Relaxed surfaces of TiMoN2 (P-6m2)

Miller indices refer to the conventional cell with roughly a = 2.9 Å, c = 5.5 Å. A slab's termination, or an adsorbate's site, needn't be the most stable one. Unless it was free, the lattice is the bulk crystal's, which may come from another functional.

A (10-10) slab (6 Mo, 12 N and 6 Ti atoms), relaxed in r2SCAN with the first 8 atoms held:
24
Lattice="2.856 0 0 0 5.564 0 0 0 27.8914" pbc="T T F"
Ti 0 0 12.297
Mo 0 2.782 12.297
N 1.428 1.426 13.121
N 1.428 4.138 13.121
Ti 1.428 0 14.77
Mo 1.428 2.782 14.77
N 0 1.426 15.595
N 0 4.138 15.595
Ti 0 0 7.4
Mo 0 2.782 7.42
N 1.428 1.411 8.153
N 1.428 4.153 8.153
Ti 1.428 0 9.806
Mo 1.428 2.782 9.829
N 0 1.421 10.651
N 0 4.143 10.651
Mo 0 2.782 17.242
Ti 0 0 17.259
N 1.428 1.426 18.062
N 1.428 4.138 18.062
Mo 1.428 2.782 19.727
Ti 1.428 0 19.875
N 0 1.428 20.374
N 0 4.136 20.374

A (10-11) slab (7 Mo, 14 N and 7 Ti atoms), relaxed in r2SCAN with the first 12 atoms held:
28
Lattice="2.856 0 0 1.428 6.089 0 0 0 29.5935" pbc="T T F"
Ti 1.428 4.08 11.87
N 2.856 2.442 12.044
Mo 2.856 0.533 13
N 2.856 5.048 13.203
Ti 2.856 3.075 14.13
N 1.428 1.437 14.305
Mo 2.856 5.617 15.26
N 1.428 4.043 15.463
Ti 1.428 2.07 16.391
N 2.856 0.432 16.565
Mo 1.428 4.612 17.521
N 2.856 3.038 17.723
Ti 1.428 5.82 7.508
N 2.856 4.541 7.639
Mo 2.856 2.569 8.477
N 1.428 1.022 8.639
Ti 2.856 5.096 9.653
N 1.428 3.439 9.811
Mo 1.428 1.552 10.734
N 1.428 6.074 10.954
Ti 2.856 1.048 18.675
N 2.856 5.518 18.839
Mo 2.856 3.604 19.759
N 1.428 2.016 19.963
N 1.428 4.44 21.076
Ti 2.856 6.071 21.079
Mo 1.428 2.547 21.931
N 2.856 1.099 22.059

A (20-21) slab (9 Mo, 18 N and 9 Ti atoms), relaxed in r2SCAN with the first 14 atoms held:
36
Lattice="2.856 0 0 1.428 11.3997 0 0 0 25.4721" pbc="T T F"
N 2.856 0.676 10.879
Ti 1.428 4.895 10.972
N 2.856 3.324 11.467
Mo 1.428 7.611 11.575
N 2.856 6.108 12.086
Ti 1.428 10.326 12.179
N 2.856 8.755 12.674
Mo 2.856 1.642 12.783
N 1.428 0.14 13.293
Ti 2.856 4.358 13.386
N 1.428 2.787 13.882
Mo 2.856 7.074 13.99
N 1.428 5.571 14.5
Ti 2.856 9.79 14.593
Ti 1.428 11.141 7.555
N 2.856 9.915 7.944
Mo 2.856 2.67 8.004
N 1.428 1.2 8.462
Ti 2.856 5.412 8.634
N 1.428 3.866 9.021
Mo 2.856 8.178 9.156
N 1.428 6.675 9.602
Ti 2.856 10.88 9.806
N 1.428 9.289 10.299
Mo 1.428 2.178 10.373
N 1.428 8.221 15.084
Mo 1.428 1.112 15.173
N 1.428 10.99 15.677
Ti 1.428 3.829 15.94
N 2.856 2.19 16.3
Mo 1.428 6.53 16.412
N 2.856 5.056 16.747
Ti 1.428 9.184 17.139
N 2.856 7.7 17.345
Mo 2.856 0.494 17.499
N 2.856 10.521 17.907

A (10-12) slab (7 Mo, 14 N and 7 Ti atoms), relaxed in r2SCAN with the first 12 atoms held:
28
Lattice="2.856 0 0 0 7.4451 0 0 0 26.1222" pbc="T T F"
N 1.428 6.703 11.047
N 0 3.033 11.093
Ti 0 0.871 11.378
Mo 1.428 4.594 11.378
N 1.428 1.389 12.942
N 0 5.06 12.895
Mo 0 2.951 13.227
Ti 1.428 6.673 13.227
N 1.428 3.416 14.744
N 0 7.191 14.79
Mo 1.428 1.307 15.075
Ti 0 5.03 15.075
N 1.428 2.714 7.445
N 0 6.402 7.466
Mo 1.428 0.425 7.722
Ti 0 3.99 7.689
N 0 0.903 9.222
N 1.428 4.682 9.275
Ti 1.428 2.522 9.529
Mo 0 6.242 9.509
N 0 1.779 16.592
N 1.428 5.522 16.66
Ti 1.428 3.392 16.943
Mo 0 7.111 16.934
N 1.428 0.12 18.423
N 0 3.821 18.508
Ti 0 1.773 18.695
Mo 1.428 5.427 18.692

A (20-23) slab (10 Mo, 20 N and 10 Ti atoms), relaxed in r2SCAN with the first 16 atoms held:
40
Lattice="2.856 0 0 1.428 13.3751 0 0 0 24.58" pbc="T T F"
N 1.428 7.615 10.437
Ti 2.856 9.259 10.542
N 2.856 3.986 10.99
Mo 1.428 5.572 11.056
N 1.428 0.241 11.466
Ti 2.856 1.885 11.571
N 1.428 9.988 12.019
Mo 2.856 11.573 12.085
N 2.856 6.243 12.495
Ti 1.428 7.886 12.6
N 1.428 2.614 13.048
Mo 2.856 4.2 13.114
N 1.428 12.244 13.524
Ti 1.428 0.513 13.629
N 2.856 8.615 14.077
Mo 1.428 10.201 14.143
N 1.428 3.025 7.456
Ti 2.856 4.304 7.555
Mo 1.428 0.907 8.036
N 1.428 12.793 7.972
N 2.856 9.159 8.472
Ti 1.428 10.465 8.524
N 1.428 5.409 8.895
Mo 2.856 6.969 8.982
N 2.856 1.588 9.456
Ti 1.428 3.244 9.551
N 2.856 11.357 9.994
Mo 1.428 12.931 10.022
N 1.428 4.895 14.541
Ti 2.856 6.525 14.659
N 2.856 1.249 15.073
Mo 1.428 2.853 15.148
N 2.856 10.803 15.572
Ti 1.428 12.432 15.843
N 1.428 7.162 16.146
Mo 2.856 8.766 16.121
N 2.856 3.521 16.581
Ti 1.428 5.165 16.618
N 1.428 0.008 16.989
Mo 2.856 1.464 17.096
